Relaxed surfaces of PdFe3 (P4/mmm)

Miller indices refer to the conventional cell with roughly a = 2.9 Å, c = 6.4 Å. A slab's termination, or an adsorbate's site, needn't be the most stable one. Unless it was free, the lattice is the bulk crystal's, which may come from another functional.

A (001) slab (6 Fe and 2 Pd atoms, net moment 17.7 μB), relaxed in RPBE with the first 4 atoms held:
8
Lattice="2.9475 0 0 0 2.9475 0 0 0 24.8639" pbc="T T F"
Fe 1.474 1.474 5.931
Fe 0 0 7.26
Fe 1.474 1.474 8.658
Pd 0 0 10.34
Fe 1.474 1.474 12.031
Fe 0 0 13.407
Fe 1.474 1.474 14.826
Pd 0 0 16.393

A (001) slab with H added as an adsorbate (30 Fe, 1 H and 10 Pd atoms, net moment 88.2 μB), relaxed in RPBE with the first 20 atoms held:
41
Lattice="2.9475 5.895 0 -5.895 2.9475 0 0 0 24.8639" pbc="T T F"
Pd 0 0 5.972
Pd -2.948 2.948 5.972
Pd 0 2.948 5.972
Pd -2.948 5.895 5.972
Pd 0 5.895 5.972
Fe -1.474 1.474 7.538
Fe -4.421 4.421 7.538
Fe -1.474 4.421 7.538
Fe 1.474 4.421 7.538
Fe -1.474 7.369 7.538
Fe 0 0 8.957
Fe -2.948 2.948 8.957
Fe 0 2.948 8.957
Fe -2.948 5.895 8.957
Fe 0 5.895 8.957
Fe -1.474 1.474 10.34
Fe -4.421 4.421 10.34
Fe -1.474 4.421 10.34
Fe 1.474 4.421 10.34
Fe -1.474 7.369 10.34
Pd 0 0 12.04
Pd -2.946 2.947 12.034
Pd 0.001 2.949 12.034
Pd -2.948 5.894 12.034
Pd -0.001 5.896 12.034
Fe -1.472 1.469 13.71
Fe -4.426 4.419 13.71
Fe -1.474 4.421 13.704
Fe 1.478 4.423 13.71
Fe -1.476 7.373 13.71
Fe 0 0 15.14
Fe -2.938 2.948 15.101
Fe -0.001 2.957 15.101
Fe -2.947 5.885 15.101
Fe -0.01 5.894 15.101
Fe -1.492 1.485 16.435
Fe -4.41 4.439 16.435
Fe -1.474 4.421 16.441
Fe 1.462 4.403 16.435
Fe -1.456 7.358 16.435
H 0 0 16.867

A (001) slab with H added as an adsorbate (30 Fe, 1 H and 10 Pd atoms, net moment 88.2 μB), relaxed in RPBE with the first 20 atoms held:
41
Lattice="2.9475 5.895 0 -5.895 2.9475 0 0 0 24.8639" pbc="T T F"
Pd 0 0 5.972
Pd -2.948 2.948 5.972
Pd 0 2.948 5.972
Pd -2.948 5.895 5.972
Pd 0 5.895 5.972
Fe -1.474 1.474 7.538
Fe -4.421 4.421 7.538
Fe -1.474 4.421 7.538
Fe 1.474 4.421 7.538
Fe -1.474 7.369 7.538
Fe 0 0 8.957
Fe -2.948 2.948 8.957
Fe 0 2.948 8.957
Fe -2.948 5.895 8.957
Fe 0 5.895 8.957
Fe -1.474 1.474 10.34
Fe -4.421 4.421 10.34
Fe -1.474 4.421 10.34
Fe 1.474 4.421 10.34
Fe -1.474 7.369 10.34
Pd -2.946 2.946 12.039
Pd 0.003 2.947 12.034
Pd -2.949 5.891 12.042
Pd 0.001 5.9 12.034
Pd 2.944 5.892 12.023
Fe -1.463 1.463 13.723
Fe -4.451 4.408 13.709
Fe -1.459 4.418 13.698
Fe 1.484 4.437 13.71
Fe -1.481 7.384 13.709
Fe -2.947 2.96 15.096
Fe 0.005 2.959 15.103
Fe -2.943 5.876 15.074
Fe -0.007 5.897 15.103
Fe -0.002 0.005 15.174
Fe -1.546 1.546 16.438
Fe 1.484 4.359 16.449
Fe -4.369 4.493 16.444
Fe -1.468 7.306 16.445
Fe -1.469 4.436 16.452
H -2.937 8.413 16.873

A (001) slab with N added as an adsorbate (30 Fe, 1 N and 10 Pd atoms, net moment 88 μB), relaxed in RPBE with the first 20 atoms held:
41
Lattice="2.9475 5.895 0 -5.895 2.9475 0 0 0 24.8639" pbc="T T F"
Pd 0 0 5.972
Pd -2.948 2.948 5.972
Pd 0 2.948 5.972
Pd -2.948 5.895 5.972
Pd 0 5.895 5.972
Fe -1.474 1.474 7.538
Fe -4.421 4.421 7.538
Fe -1.474 4.421 7.538
Fe 1.474 4.421 7.538
Fe -1.474 7.369 7.538
Fe 0 0 8.957
Fe -2.948 2.948 8.957
Fe 0 2.948 8.957
Fe -2.948 5.895 8.957
Fe 0 5.895 8.957
Fe -1.474 1.474 10.34
Fe -4.421 4.421 10.34
Fe -1.474 4.421 10.34
Fe 1.474 4.421 10.34
Fe -1.474 7.369 10.34
Pd 0 0 12.04
Pd -0.01 2.944 12.03
Pd -2.952 2.958 12.031
Pd -2.937 5.899 12.031
Pd 0.004 5.884 12.03
Fe -1.497 1.497 13.702
Fe -4.399 4.445 13.702
Fe -1.474 4.42 13.744
Fe 1.451 4.398 13.702
Fe -1.45 7.346 13.702
Fe 0 0 14.929
Fe -2.935 2.937 15.154
Fe 0.01 2.961 15.154
Fe -2.957 5.882 15.153
Fe -0.013 5.905 15.154
Fe -1.384 1.367 16.497
Fe -4.528 4.331 16.497
Fe -1.473 4.421 16.491
Fe 1.58 4.511 16.498
Fe -1.564 7.475 16.498
N 0 0 16.93

A (001) slab (30 Fe and 10 Pd atoms, net moment 88.5 μB), relaxed in RPBE with the first 20 atoms held:
40
Lattice="2.9475 5.895 0 -5.895 2.9475 0 0 0 24.8639" pbc="T T F"
Pd 0 0 5.972
Pd -2.948 2.948 5.972
Pd 0 2.948 5.972
Pd -2.948 5.895 5.972
Pd 0 5.895 5.972
Fe -1.474 1.474 7.538
Fe -4.421 4.421 7.538
Fe -1.474 4.421 7.538
Fe 1.474 4.421 7.538
Fe -1.474 7.369 7.538
Fe 0 0 8.957
Fe -2.948 2.948 8.957
Fe 0 2.948 8.957
Fe -2.948 5.895 8.957
Fe 0 5.895 8.957
Fe -1.474 1.474 10.34
Fe -4.421 4.421 10.34
Fe -1.474 4.421 10.34
Fe 1.474 4.421 10.34
Fe -1.474 7.369 10.34
Pd 0 0 12.032
Pd -2.948 2.948 12.031
Pd 0 2.947 12.031
Pd -2.947 5.895 12.03
Pd 0 5.895 12.031
Fe -1.475 1.475 13.711
Fe -4.42 4.422 13.711
Fe -1.474 4.421 13.713
Fe 1.472 4.42 13.712
Fe -1.473 7.367 13.712
Fe 0 0 15.108
Fe -2.947 2.947 15.115
Fe 0 2.948 15.115
Fe -2.948 5.895 15.115
Fe 0 5.895 15.115
Fe -1.47 1.47 16.442
Fe -4.425 4.418 16.442
Fe -1.474 4.421 16.443
Fe 1.477 4.425 16.442
Fe -1.477 7.372 16.442
